Relaxed structures from a DFT study of Cu on Ni's site at the 1/2⟨110⟩ edge dislocation in Ni (Fm-3m)

They can include metastable forms and reference structures, such as a clean host or a free molecule. Learned potentials proposed many of the starting structures, and made any amorphous part.

The defect in the dipole's cell (CuNi743, net moment 477.5 μB), relaxed in RPBE with the first 502 atoms held:
744
Lattice="39.1815 0 0 0.065 24.6281 2.177 0 0 8.7077" pbc="T T T"
Ni 5.108 1.244 0.644
Ni 7.734 1.296 0.631
Ni 10.379 1.299 0.629
Ni 13.014 1.258 0.639
Ni 28.683 6.847 0.636
Ni 23.668 6.92 0.636
Ni 26.174 6.865 0.636
Ni 31.193 6.863 0.636
Ni 33.701 6.915 0.635
Ni 21.172 7.009 0.636
Ni 36.202 7.001 0.634
Ni 18.698 7.128 0.649
Ni 38.684 7.111 0.64
Ni 33.866 0.796 0.716
Ni 36.464 0.9 0.699
Ni 39.068 1.021 0.682
Ni 2.495 1.144 0.663
Ni 15.633 1.165 0.658
Ni 1.95 7.242 0.672
Ni 16.267 7.271 0.694
Ni 4.35 7.377 0.751
Ni 13.881 7.39 0.792
Ni 6.726 7.414 0.866
Ni 9.112 7.386 0.933
Ni 11.504 7.396 0.901
Ni 17.029 3.124 1.344
Ni 3.725 3.226 1.322
Ni 14.4 3.247 1.309
Ni 6.372 3.305 1.284
Ni 9.052 3.316 1.261
Ni 11.738 3.307 1.273
Ni 32.53 2.794 1.404
Ni 35.106 2.874 1.392
Ni 37.691 2.981 1.375
Ni 1.107 3.103 1.352
Ni 24.971 8.947 1.364
Ni 27.45 8.913 1.356
Ni 29.931 8.911 1.356
Ni 32.411 8.943 1.363
Ni 22.498 9.021 1.375
Ni 34.887 9.013 1.372
Ni 20.04 9.131 1.393
Ni 37.35 9.117 1.386
Ni 0.614 9.246 1.412
Ni 17.6 9.268 1.424
Ni 34.765 15.207 1.408
Ni 3.046 9.382 1.454
Ni 15.171 9.404 1.471
Ni 5.475 9.473 1.51
Ni 12.743 9.474 1.529
Ni 37.196 15.342 1.452
Ni 0.458 15.472 1.48
Ni 2.919 15.581 1.495
Ni 5.393 15.655 1.505
Ni 7.874 15.692 1.512
Ni 10.355 15.694 1.513
Ni 12.835 15.663 1.506
Ni 7.901 9.487 1.557
Ni 10.321 9.48 1.565
Ni 7.706 5.32 1.839
Ni 10.4 5.315 1.826
Ni 4.979 5.29 1.928
Ni 13.115 5.297 1.888
Ni 18.449 5.08 2.047
Ni 2.304 5.186 2.016
Ni 15.824 5.208 1.991
Ni 26.131 4.813 2.101
Ni 28.675 4.793 2.104
Ni 31.219 4.811 2.102
Ni 23.583 4.872 2.093
Ni 33.765 4.868 2.095
Ni 21.026 4.964 2.076
Ni 36.318 4.956 2.081
Ni 38.884 5.065 2.058
Ni 31.156 10.986 2.083
Ni 33.618 11.035 2.101
Ni 36.073 11.129 2.122
Ni 38.519 11.255 2.146
Ni 6.521 23.87 2.143
Ni 9.123 23.899 2.14
Ni 11.729 23.88 2.143
Ni 1.777 11.389 2.175
Ni 16.441 11.41 2.183
Ni 4.22 11.498 2.208
Ni 13.998 11.509 2.219
Ni 6.668 11.551 2.242
Ni 35.863 17.345 2.189
Ni 38.304 17.478 2.225
Ni 1.602 17.592 2.234
Ni 4.101 17.68 2.233
Ni 6.608 17.737 2.232
Ni 11.627 17.743 2.233
Ni 14.134 17.693 2.233
Ni 9.118 17.758 2.233
Ni 35.293 23.446 2.207
Ni 37.903 23.568 2.189
Ni 1.325 23.69 2.171
Ni 3.924 23.797 2.155
Ni 14.329 23.814 2.152
Ni 9.111 11.559 2.261
Ni 11.552 11.55 2.251
Ni 1.19 1.083 2.85
Ni 3.801 1.199 2.83
Ni 14.324 1.217 2.825
Ni 6.419 1.277 2.813
Ni 9.055 1.302 2.806
Ni 11.7 1.285 2.81
Ni 29.938 6.85 2.813
Ni 24.92 6.888 2.813
Ni 27.428 6.852 2.813
Ni 32.447 6.885 2.813
Ni 22.418 6.961 2.812
Ni 34.953 6.954 2.812
Ni 19.931 7.065 2.817
Ni 37.446 7.053 2.812
Ni 0.732 7.174 2.829
Ni 17.476 7.196 2.843
Ni 34.812 13.142 2.85
Ni 35.164 0.845 2.885
Ni 37.765 0.959 2.868
Ni 3.156 7.313 2.882
Ni 15.07 7.342 2.914
Ni 37.253 13.266 2.881
Ni 0.512 13.399 2.909
Ni 2.961 13.516 2.931
Ni 15.26 13.531 2.935
Ni 5.305 19.762 2.947
Ni 7.85 19.805 2.942
Ni 10.393 19.809 2.942
Ni 12.938 19.773 2.947
Ni 5.539 7.412 2.986
Ni 12.693 7.405 3.028
Ni 5.42 13.593 2.951
Ni 7.882 13.627 2.967
Ni 10.342 13.628 2.97
Ni 12.802 13.6 2.956
Ni 36.792 19.465 3.01
Ni 0.195 19.583 2.977
Ni 2.755 19.685 2.958
Ni 7.917 7.398 3.088
Ni 10.31 7.385 3.107
Ni 7.709 3.316 3.446
Ni 10.396 3.313 3.439
Ni 38.988 3.041 3.541
Ni 18.335 3.058 3.535
Ni 2.413 3.166 3.515
Ni 15.718 3.189 3.505
Ni 5.044 3.275 3.48
Ni 13.074 3.287 3.467
Ni 26.21 8.926 3.536
Ni 28.69 8.908 3.532
Ni 31.171 8.923 3.536
Ni 23.733 8.979 3.546
Ni 33.65 8.973 3.544
Ni 31.243 2.767 3.585
Ni 33.817 2.83 3.576
Ni 36.397 2.925 3.561
Ni 21.267 9.072 3.56
Ni 36.121 9.061 3.555
Ni 18.818 9.197 3.583
Ni 38.576 9.179 3.574
Ni 1.832 9.315 3.608
Ni 16.385 9.34 3.623
Ni 35.98 15.273 3.609
Ni 38.416 15.409 3.645
Ni 3.975 21.765 3.647
Ni 6.55 21.832 3.638
Ni 11.697 21.841 3.638
Ni 14.274 21.78 3.647
Ni 9.123 21.859 3.636
Ni 4.26 9.437 3.658
Ni 13.957 9.45 3.677
Ni 6.689 9.487 3.714
Ni 9.111 9.482 3.743
Ni 11.531 9.481 3.729
Ni 1.686 15.53 3.666
Ni 4.155 15.623 3.677
Ni 14.072 15.634 3.678
Ni 6.633 15.678 3.686
Ni 9.115 15.697 3.69
Ni 11.595 15.683 3.687
Ni 35.373 21.423 3.711
Ni 37.983 21.548 3.684
Ni 1.394 21.666 3.663
Ni 9.055 5.318 4.001
Ni 11.751 5.312 4.023
Ni 6.346 5.315 4.052
Ni 14.48 5.262 4.12
Ni 19.742 5.019 4.241
Ni 37.598 5.008 4.248
Ni 0.997 5.125 4.218
Ni 17.145 5.144 4.201
Ni 3.63 5.245 4.156
Ni 24.858 4.838 4.275
Ni 27.404 4.798 4.28
Ni 29.947 4.797 4.28
Ni 32.491 4.835 4.277
Ni 22.306 4.915 4.263
Ni 35.04 4.909 4.266
Ni 32.387 11.005 4.269
Ni 34.847 11.077 4.288
Ni 37.297 11.19 4.31
Ni 0.557 11.322 4.337
Ni 17.661 11.343 4.344
Ni 34.66 17.274 4.329
Ni 2.625 23.747 4.339
Ni 5.222 23.839 4.325
Ni 15.63 23.765 4.337
Ni 7.821 23.89 4.318
Ni 10.426 23.895 4.318
Ni 13.029 23.852 4.323
Ni 2.998 11.449 4.368
Ni 5.444 11.532 4.402
Ni 12.774 11.536 4.413
Ni 15.22 11.467 4.377
Ni 7.89 11.559 4.431
Ni 10.331 11.557 4.436
Ni 37.078 17.414 4.389
Ni 0.359 17.538 4.409
Ni 2.849 17.64 4.411
Ni 5.354 17.713 4.409
Ni 12.881 17.723 4.41
Ni 7.863 17.752 4.409
Ni 10.373 17.755 4.41
Ni 33.986 23.393 4.394
Ni 36.598 23.506 4.375
Ni 39.206 23.63 4.357
Ni 39.068 1.021 5.036
Ni 2.495 1.144 5.017
Ni 5.109 1.244 4.998
Ni 15.633 1.165 5.012
Ni 7.734 1.296 4.985
Ni 10.379 1.299 4.983
Ni 13.014 1.258 4.993
Ni 28.683 6.847 4.99
Ni 23.668 6.92 4.989
Ni 26.174 6.865 4.99
Ni 31.193 6.863 4.99
Ni 33.701 6.915 4.989
Ni 21.172 7.009 4.99
Ni 36.202 7.001 4.988
Ni 18.698 7.128 5.003
Ni 38.684 7.111 4.994
Ni 1.95 7.242 5.026
Ni 16.267 7.271 5.048
Ni 33.589 13.097 5.01
Ni 36.033 13.2 5.043
Ni 33.866 0.796 5.069
Ni 36.464 0.9 5.053
Ni 4.35 7.376 5.105
Ni 13.881 7.39 5.146
Ni 38.473 13.333 5.073
Ni 1.735 13.461 5.097
Ni 4.189 13.56 5.118
Ni 6.651 13.615 5.137
Ni 9.112 13.63 5.148
Ni 11.572 13.618 5.142
Ni 14.032 13.571 5.123
Ni 1.477 19.636 5.143
Ni 4.031 19.727 5.128
Ni 14.212 19.741 5.128
Ni 6.578 19.788 5.12
Ni 9.122 19.812 5.119
Ni 11.665 19.796 5.121
Ni 6.726 7.414 5.22
Ni 35.48 19.403 5.214
Ni 38.089 19.525 5.168
Ni 9.112 7.386 5.287
Ni 11.504 7.395 5.255
Ni 6.372 3.305 5.638
Ni 9.051 3.316 5.615
Ni 11.738 3.307 5.626
Ni 35.106 2.874 5.746
Ni 37.691 2.981 5.728
Ni 1.107 3.103 5.706
Ni 17.029 3.124 5.698
Ni 3.725 3.226 5.675
Ni 14.4 3.247 5.663
Ni 24.971 8.947 5.717
Ni 27.45 8.913 5.71
Ni 29.931 8.911 5.71
Ni 32.411 8.943 5.716
Ni 22.498 9.021 5.729
Ni 34.887 9.013 5.726
Ni 20.04 9.131 5.746
Ni 37.35 9.117 5.739
Ni 32.53 2.794 5.758
Ni 0.614 9.246 5.765
Ni 17.6 9.268 5.778
Ni 3.046 9.382 5.808
Ni 15.171 9.404 5.825
Ni 34.765 15.207 5.761
Ni 37.196 15.342 5.806
Ni 0.458 15.472 5.834
Ni 2.919 15.581 5.849
Ni 0.1 21.609 5.85
Ni 2.686 21.719 5.832
Ni 5.263 21.803 5.819
Ni 12.985 21.815 5.818
Ni 7.837 21.851 5.813
Ni 10.41 21.855 5.814
Ni 5.475 9.473 5.864
Ni 7.901 9.487 5.911
Ni 10.321 9.48 5.919
Ni 12.743 9.474 5.883
Ni 5.393 15.655 5.858
Ni 7.874 15.692 5.866
Ni 10.355 15.694 5.867
Ni 12.835 15.663 5.86
Ni 36.681 21.485 5.874
Ni 7.706 5.32 6.193
Ni 10.4 5.315 6.18
Ni 13.115 5.297 6.241
Ni 15.824 5.208 6.345
Ni 4.98 5.29 6.282
Ni 23.583 4.872 6.447
Ni 33.765 4.868 6.449
Ni 21.026 4.964 6.43
Ni 36.318 4.956 6.435
Ni 18.449 5.08 6.401
Ni 38.884 5.065 6.412
Ni 2.304 5.186 6.37
Ni 31.156 10.986 6.437
Ni 26.131 4.813 6.455
Ni 28.675 4.793 6.458
Ni 31.219 4.811 6.456
Ni 33.618 11.035 6.455
Ni 36.073 11.129 6.476
Ni 38.519 11.255 6.5
Ni 1.777 11.389 6.529
Ni 16.441 11.41 6.537
Ni 35.863 17.345 6.543
Ni 37.903 23.568 6.542
Ni 1.325 23.69 6.525
Ni 3.924 23.797 6.508
Ni 14.329 23.814 6.506
Ni 6.521 23.87 6.497
Ni 9.123 23.899 6.494
Ni 11.729 23.88 6.496
Ni 4.22 11.498 6.562
Ni 13.998 11.509 6.572
Ni 6.668 11.551 6.596
Ni 9.111 11.559 6.614
Ni 11.552 11.55 6.605
Ni 38.304 17.478 6.579
Ni 1.602 17.592 6.588
Ni 4.101 17.68 6.587
Ni 6.608 17.737 6.586
Ni 11.627 17.743 6.587
Ni 14.134 17.693 6.587
Ni 9.118 17.758 6.587
Ni 35.293 23.446 6.561
Ni 35.164 0.845 7.239
Ni 37.765 0.959 7.222
Ni 1.19 1.083 7.204
Ni 3.801 1.199 7.184
Ni 14.324 1.217 7.179
Ni 6.419 1.277 7.167
Ni 9.056 1.302 7.16
Ni 11.699 1.285 7.164
Ni 29.938 6.85 7.167
Ni 24.92 6.888 7.167
Ni 27.428 6.852 7.167
Ni 32.447 6.885 7.167
Ni 22.418 6.961 7.166
Ni 34.953 6.954 7.166
Ni 19.931 7.065 7.171
Ni 37.446 7.053 7.167
Ni 0.732 7.174 7.183
Ni 17.476 7.196 7.197
Ni 3.156 7.313 7.236
Ni 34.812 13.142 7.204
Ni 37.253 13.266 7.235
Ni 15.07 7.342 7.268
Ni 5.539 7.412 7.34
Ni 0.512 13.399 7.263
Ni 2.961 13.516 7.285
Ni 15.26 13.531 7.289
Ni 5.42 13.593 7.305
Ni 7.882 13.627 7.321
Ni 10.342 13.628 7.324
Ni 12.802 13.6 7.31
Ni 0.195 19.583 7.331
Ni 2.755 19.685 7.312
Ni 5.305 19.762 7.3
Ni 7.85 19.805 7.296
Ni 10.393 19.809 7.296
Ni 12.938 19.773 7.301
Ni 7.917 7.398 7.442
Ni 12.694 7.405 7.382
Ni 36.792 19.465 7.364
Ni 10.31 7.385 7.461
Ni 5.044 3.275 7.834
Ni 7.709 3.316 7.8
Ni 10.396 3.314 7.793
Ni 13.074 3.287 7.821
Ni 31.243 2.767 7.939
Ni 33.817 2.83 7.93
Ni 36.397 2.925 7.915
Ni 38.988 3.041 7.895
Ni 18.335 3.058 7.889
Ni 2.413 3.167 7.869
Ni 15.718 3.19 7.859
Ni 26.21 8.926 7.89
Ni 28.69 8.908 7.886
Ni 31.171 8.923 7.89
Ni 23.733 8.979 7.9
Ni 33.65 8.973 7.898
Ni 21.267 9.072 7.914
Ni 36.121 9.061 7.909
Ni 18.818 9.197 7.937
Ni 38.576 9.179 7.928
Ni 1.832 9.315 7.962
Ni 16.385 9.34 7.977
Ni 4.26 9.437 8.012
Ni 13.957 9.45 8.031
Ni 35.98 15.273 7.963
Ni 38.416 15.409 7.999
Ni 1.686 15.53 8.02
Ni 4.155 15.623 8.031
Ni 14.072 15.634 8.032
Ni 6.633 15.678 8.04
Ni 9.115 15.697 8.045
Ni 11.595 15.683 8.042
Ni 37.984 21.548 8.038
Ni 1.394 21.666 8.017
Ni 3.975 21.765 8.001
Ni 6.55 21.832 7.992
Ni 11.697 21.841 7.992
Ni 14.274 21.78 8.001
Ni 9.123 21.859 7.99
Ni 6.689 9.487 8.068
Ni 9.111 9.482 8.098
Ni 11.531 9.481 8.083
Ni 35.373 21.423 8.065
Ni 6.346 5.315 8.406
Ni 9.054 5.318 8.355
Ni 11.751 5.312 8.377
Ni 3.63 5.245 8.51
Ni 14.48 5.262 8.474
Ni 24.858 4.838 8.629
Ni 27.404 4.798 8.634
Ni 29.947 4.797 8.635
Ni 32.491 4.835 8.631
Ni 22.306 4.915 8.617
Ni 35.04 4.909 8.62
Ni 19.742 5.019 8.595
Ni 37.598 5.008 8.602
Ni 0.997 5.125 8.572
Ni 17.145 5.144 8.556
Ni 32.387 11.005 8.623
Ni 34.847 11.077 8.642
Ni 37.297 11.19 8.664
Ni 0.557 11.322 8.691
Ni 17.661 11.343 8.698
Ni 2.998 11.449 8.722
Ni 15.22 11.467 8.731
Ni 34.66 17.274 8.683
Ni 37.078 17.414 8.743
Ni 33.986 23.393 8.749
Ni 36.598 23.506 8.729
Ni 39.206 23.63 8.711
Ni 2.625 23.747 8.694
Ni 5.222 23.839 8.679
Ni 15.63 23.765 8.691
Ni 7.821 23.89 8.672
Ni 10.426 23.895 8.672
Ni 13.029 23.852 8.677
Ni 5.444 11.532 8.757
Ni 12.774 11.536 8.767
Ni 7.89 11.559 8.785
Ni 10.331 11.557 8.79
Ni 0.359 17.538 8.763
Ni 2.85 17.64 8.765
Ni 5.354 17.713 8.763
Ni 12.881 17.723 8.764
Ni 7.863 17.752 8.763
Ni 10.373 17.755 8.764
Ni 33.589 13.097 9.364
Ni 36.033 13.2 9.397
Ni 38.473 13.333 9.427
Ni 1.735 13.461 9.452
Ni 4.189 13.56 9.472
Ni 6.651 13.615 9.491
Ni 9.112 13.63 9.502
Ni 11.572 13.618 9.496
Ni 14.032 13.571 9.477
Ni 38.089 19.525 9.522
Ni 1.477 19.636 9.497
Ni 4.031 19.727 9.482
Ni 14.212 19.741 9.482
Ni 6.578 19.788 9.475
Ni 9.121 19.812 9.473
Ni 11.665 19.796 9.475
Ni 35.48 19.403 9.569
Ni 36.681 21.485 10.228
Ni 0.1 21.609 10.204
Ni 2.686 21.719 10.186
Ni 5.263 21.803 10.173
Ni 12.985 21.815 10.173
Ni 7.837 21.851 10.168
Ni 10.41 21.855 10.168
Ni 26.06 0.731 0.724
Ni 28.665 0.706 0.728
Ni 31.269 0.73 0.726
Ni 23.46 0.802 0.713
Ni 20.858 0.91 0.697
Ni 18.247 1.039 0.678
Ni 25.068 15.132 1.348
Ni 24.807 2.796 1.403
Ni 27.382 2.752 1.408
Ni 29.956 2.751 1.409
Ni 22.227 2.881 1.389
Ni 19.636 2.994 1.37
Ni 32.336 15.126 1.352
Ni 22.638 15.211 1.405
Ni 20.21 15.355 1.451
Ni 17.768 15.489 1.479
Ni 15.308 15.595 1.495
Ni 28.703 17.22 1.935
Ni 26.312 17.209 1.979
Ni 31.092 17.193 1.991
Ni 23.775 11.041 2.103
Ni 26.235 10.989 2.083
Ni 28.695 10.974 2.075
Ni 21.322 11.14 2.126
Ni 23.932 17.202 2.103
Ni 33.468 17.216 2.103
Ni 18.879 11.273 2.152
Ni 21.547 17.355 2.185
Ni 19.108 17.493 2.224
Ni 16.631 17.608 2.233
Ni 27.411 23.313 2.239
Ni 30.054 23.309 2.239
Ni 24.773 23.353 2.224
Ni 32.679 23.352 2.227
Ni 22.151 23.457 2.207
Ni 19.537 23.584 2.187
Ni 16.93 23.71 2.169
Ni 16.941 1.103 2.845
Ni 27.478 13.049 2.788
Ni 29.919 13.045 2.789
Ni 25.034 13.071 2.815
Ni 32.365 13.066 2.816
Ni 27.362 0.711 2.903
Ni 29.969 0.712 2.905
Ni 24.76 0.759 2.897
Ni 32.568 0.758 2.899
Ni 22.16 0.852 2.882
Ni 19.553 0.974 2.865
Ni 22.588 13.148 2.851
Ni 20.149 13.279 2.883
Ni 17.709 13.417 2.911
Ni 20.636 19.478 3.014
Ni 18.047 19.6 2.978
Ni 15.487 19.701 2.958
Ni 23.28 19.348 3.099
Ni 34.15 19.347 3.077
Ni 26.045 19.293 3.21
Ni 28.731 19.287 3.226
Ni 31.431 19.287 3.182
Ni 26.28 15.124 3.499
Ni 28.701 15.122 3.479
Ni 31.122 15.116 3.503
Ni 28.669 2.746 3.586
Ni 23.518 2.834 3.574
Ni 26.095 2.769 3.583
Ni 20.934 2.935 3.557
Ni 23.853 15.158 3.557
Ni 33.55 15.156 3.557
Ni 21.426 15.282 3.607
Ni 18.991 15.424 3.644
Ni 16.54 15.546 3.665
Ni 24.707 21.318 3.742
Ni 32.74 21.32 3.747
Ni 22.063 21.432 3.711
Ni 19.451 21.564 3.684
Ni 16.855 21.684 3.663
Ni 27.391 21.294 3.781
Ni 30.074 21.29 3.78
Ni 27.506 17.216 4.122
Ni 29.9 17.209 4.128
Ni 25.124 17.2 4.211
Ni 32.279 17.189 4.222
Ni 25.004 11.01 4.27
Ni 27.465 10.979 4.254
Ni 29.925 10.976 4.254
Ni 22.547 11.085 4.292
Ni 20.1 11.204 4.315
Ni 22.745 17.275 4.326
Ni 20.333 17.426 4.387
Ni 17.873 17.554 4.407
Ni 15.384 17.654 4.41
Ni 26.086 23.323 4.407
Ni 28.732 23.305 4.418
Ni 31.369 23.323 4.412
Ni 23.463 23.397 4.39
Ni 20.845 23.518 4.374
Ni 18.233 23.648 4.355
Ni 18.248 1.039 5.032
Ni 28.699 13.045 4.962
Ni 23.811 13.104 5.01
Ni 26.257 13.056 4.976
Ni 31.141 13.051 4.977
Ni 21.368 13.21 5.045
Ni 26.06 0.731 5.078
Ni 28.665 0.705 5.081
Ni 31.269 0.729 5.08
Ni 23.46 0.802 5.067
Ni 20.858 0.911 5.05
Ni 18.93 13.35 5.075
Ni 16.486 13.479 5.1
Ni 16.765 19.654 5.143
Ni 21.946 19.412 5.218
Ni 19.335 19.541 5.169
Ni 24.657 19.312 5.324
Ni 32.795 19.306 5.308
Ni 27.389 19.289 5.396
Ni 30.077 19.285 5.39
Ni 22.227 2.881 5.743
Ni 19.636 2.994 5.724
Ni 25.068 15.133 5.703
Ni 27.492 15.123 5.66
Ni 29.911 15.118 5.662
Ni 32.336 15.126 5.706
Ni 24.807 2.797 5.756
Ni 27.382 2.752 5.762
Ni 29.955 2.751 5.763
Ni 22.639 15.213 5.762
Ni 20.21 15.355 5.805
Ni 17.768 15.489 5.833
Ni 15.308 15.595 5.849
Ni 18.151 21.627 5.85
Ni 15.563 21.736 5.831
Ni 26.044 21.298 5.941
Ni 31.411 21.296 5.943
Ni 23.382 21.369 5.902
Ni 34.06 21.365 5.905
Ni 20.755 21.498 5.875
Ni 28.732 21.291 5.963
Ni 26.313 17.203 6.333
Ni 28.704 17.219 6.289
Ni 31.092 17.193 6.344
Ni 26.235 10.99 6.437
Ni 28.695 10.974 6.428
Ni 23.937 17.222 6.449
Ni 23.775 11.041 6.457
Ni 21.322 11.14 6.479
Ni 18.879 11.273 6.506
Ni 33.468 17.216 6.457
Ni 21.546 17.353 6.541
Ni 19.538 23.583 6.541
Ni 16.93 23.709 6.523
Ni 19.108 17.493 6.578
Ni 16.631 17.608 6.587
Ni 27.405 23.308 6.591
Ni 30.052 23.308 6.593
Ni 24.773 23.355 6.577
Ni 32.679 23.352 6.581
Ni 22.155 23.454 6.559
Ni 27.478 13.048 7.142
Ni 29.919 13.045 7.143
Ni 22.159 0.854 7.236
Ni 19.553 0.974 7.218
Ni 16.941 1.104 7.199
Ni 22.588 13.148 7.205
Ni 25.034 13.071 7.168
Ni 32.365 13.067 7.169
Ni 20.149 13.279 7.237
Ni 27.363 0.713 7.257
Ni 29.968 0.712 7.258
Ni 24.76 0.76 7.251
Ni 32.568 0.758 7.253
Ni 17.709 13.417 7.265
Ni 18.047 19.6 7.331
Ni 15.487 19.701 7.311
Ni 34.15 19.347 7.431
Ni 23.272 19.352 7.427
Ni 20.633 19.478 7.364
Ni 26.041 19.292 7.539
Ni 31.431 19.287 7.535
Ni 28.729 19.288 7.576
Ni 28.702 15.123 7.833
Ni 28.669 2.746 7.94
Ni 23.518 2.835 7.928
Ni 26.095 2.769 7.937
Ni 20.933 2.935 7.911
Ni 26.283 15.118 7.853
Ni 31.122 15.116 7.857
Ni 23.852 15.159 7.908
Ni 33.551 15.156 7.911
Ni 21.425 15.282 7.962
Ni 18.991 15.425 7.998
Ni 16.54 15.546 8.019
Ni 19.45 21.564 8.038
Ni 16.855 21.684 8.016
Ni 24.708 21.331 8.091
Ni 27.383 21.291 8.136
Ni 30.074 21.289 8.134
Ni 32.74 21.32 8.101
Ni 22.068 21.431 8.067
Ni 27.506 17.22 8.475
Ni 29.9 17.21 8.482
Ni 25.004 11.009 8.624
Ni 27.465 10.978 8.608
Ni 29.925 10.977 8.608
Ni 22.547 11.085 8.645
Ni 25.128 17.179 8.558
Ni 32.279 17.189 8.576
Ni 20.099 11.203 8.669
Ni 22.749 17.282 8.68
Ni 20.333 17.427 8.741
Ni 23.463 23.4 8.747
Ni 20.845 23.518 8.727
Ni 18.233 23.648 8.708
Ni 17.873 17.553 8.761
Ni 15.384 17.654 8.764
Ni 26.086 23.325 8.764
Ni 28.729 23.303 8.769
Ni 31.368 23.323 8.765
Ni 28.699 13.046 9.316
Ni 26.257 13.054 9.33
Ni 31.141 13.051 9.331
Ni 23.811 13.102 9.364
Ni 21.367 13.21 9.398
Ni 18.93 13.35 9.429
Ni 16.486 13.479 9.454
Ni 19.333 19.541 9.523
Ni 16.766 19.654 9.497
Ni 21.931 19.413 9.569
Cu 24.654 19.309 9.677
Ni 30.078 19.285 9.743
Ni 32.794 19.306 9.662
Ni 27.402 19.291 9.751
Ni 27.491 15.124 10.014
Ni 29.911 15.119 10.016
Ni 20.753 21.498 10.228
Ni 18.15 21.627 10.204
Ni 15.563 21.736 10.185
Ni 26.061 21.313 10.303
Ni 28.734 21.292 10.316
Ni 31.412 21.297 10.297
Ni 23.371 21.38 10.263
Ni 34.06 21.365 10.259
